Relaxed structures: Fm-3m NaBr(100) on F-43m CuI(110)

3 cells of NaBr(100) on 2 of CuI(110), with [011] along [1-10]; the film is strained by +1.6% and −4.2% in the plane and +0.7% along its normal. The learned potential PET-MAD placed the film on the substrate, for up to three pairs of terminations. DFT then relaxed up to 6 Å on each side of the interface, with the rest of the substrate held and the rest of the film rigid, and the same atoms of each slab alone.

The interface (21 Br, 18 Cu, 18 I and 21 Na atoms), relaxed in r2SCAN+rVV10:
78
Lattice="4.2321 0 0 0 11.9703 0 0 0 51.2" pbc="T T F"
I 2.1 1.431 6.618
I 2.1 7.417 6.618
Cu 4.214 0.667 7.809
Cu 4.214 6.653 7.809
Cu 2.138 2.717 8.8
Cu 2.138 8.703 8.8
I 0.013 4.346 8.932
I 0.013 10.332 8.932
Cu 0.006 5.941 10.933
Cu 0.006 11.926 10.933
I 2.12 1.448 11.055
I 2.12 7.434 11.055
Cu 2.116 2.993 13.129
I 0 4.489 13.129
Cu 2.116 8.978 13.129
I 0 10.474 13.129
Cu 0 0 15.245
I 2.116 1.496 15.245
Cu 0 5.985 15.245
I 2.116 7.481 15.245
Cu 2.116 2.993 17.362
I 0 4.489 17.362
Cu 2.116 8.978 17.362
I 0 10.474 17.362
I 2.106 1.414 19.427
I 2.125 7.422 19.404
Cu 4.223 11.891 19.549
Cu 0.015 5.947 19.63
Cu 2.135 2.86 21.551
I 0.024 4.336 21.613
Cu 1.927 8.786 21.591
I 4.116 10.365 21.639
Cu 0.19 6.861 22.264
I 2.099 1.355 23.64
I 2.292 7.321 23.668
Cu 4.215 11.855 23.804
Br 0.028 10.85 26.132
Na 2.155 8.817 26.588
Na 2.147 0.958 26.711
Br 0.031 2.917 26.822
Na 2.154 4.879 26.787
Br 0.048 6.865 26.878
Br 2.152 8.938 29.635
Br 2.149 0.867 29.666
Na 0.035 2.92 29.688
Na 0.036 6.891 29.713
Na 0.034 10.879 29.713
Br 2.152 4.899 29.777
Na 2.15 0.912 32.662
Br 0.034 2.907 32.662
Na 2.15 4.902 32.662
Br 0.034 6.897 32.662
Na 2.15 8.892 32.662
Br 0.034 10.887 32.662
Br 2.15 0.912 35.627
Na 0.034 2.907 35.627
Br 2.15 4.902 35.627
Na 0.034 6.897 35.627
Br 2.15 8.892 35.627
Na 0.034 10.887 35.627
Na 2.15 0.912 38.591
Br 0.034 2.907 38.591
Na 2.15 4.902 38.591
Br 0.034 6.897 38.591
Na 2.15 8.892 38.591
Br 0.034 10.887 38.591
Br 2.152 0.909 41.535
Br 2.152 4.899 41.535
Br 2.152 8.889 41.535
Na 0.043 2.909 41.575
Na 0.043 6.899 41.575
Na 0.043 10.889 41.575
Na 2.153 0.909 44.446
Na 2.153 4.899 44.446
Na 2.153 8.889 44.446
Br 0.036 2.902 44.583
Br 0.036 6.893 44.583
Br 0.036 10.883 44.583

The strained slab of Fm-3m NaBr(100) alone (21 Br and 21 Na atoms), relaxed in r2SCAN+rVV10:
42
Lattice="4.2321 0 0 0 11.9703 0 0 0 32" pbc="T T F"
Br 0.033 2.907 7.048
Br 0.033 10.886 7.047
Br 0.034 6.896 7.052
Na 2.151 0.906 7.182
Na 2.149 4.903 7.194
Na 2.15 8.9 7.184
Na 0.03 2.906 10.039
Na 0.031 6.897 10.044
Br 2.146 0.91 10.088
Br 2.147 4.9 10.094
Br 2.147 8.891 10.089
Na 0.03 10.885 10.054
Na 2.147 0.916 13.032
Br 0.031 2.911 13.032
Na 2.147 4.906 13.032
Br 0.031 6.901 13.032
Na 2.147 8.896 13.032
Br 0.031 10.891 13.032
Br 2.147 0.916 15.996
Na 0.031 2.911 15.996
Br 2.147 4.906 15.996
Na 0.031 6.901 15.996
Br 2.147 8.896 15.996
Na 0.031 10.891 15.996
Na 2.147 0.916 18.96
Br 0.031 2.911 18.96
Na 2.147 4.906 18.96
Br 0.031 6.901 18.96
Na 2.147 8.896 18.96
Br 0.031 10.891 18.96
Br 2.149 0.913 21.905
Na 0.039 2.912 21.944
Br 2.149 4.903 21.905
Na 0.039 6.902 21.944
Br 2.149 8.893 21.905
Na 0.039 10.893 21.944
Na 2.15 0.913 24.815
Na 2.15 4.903 24.815
Na 2.15 8.893 24.815
Br 0.033 2.906 24.953
Br 0.033 6.896 24.953
Br 0.033 10.886 24.953
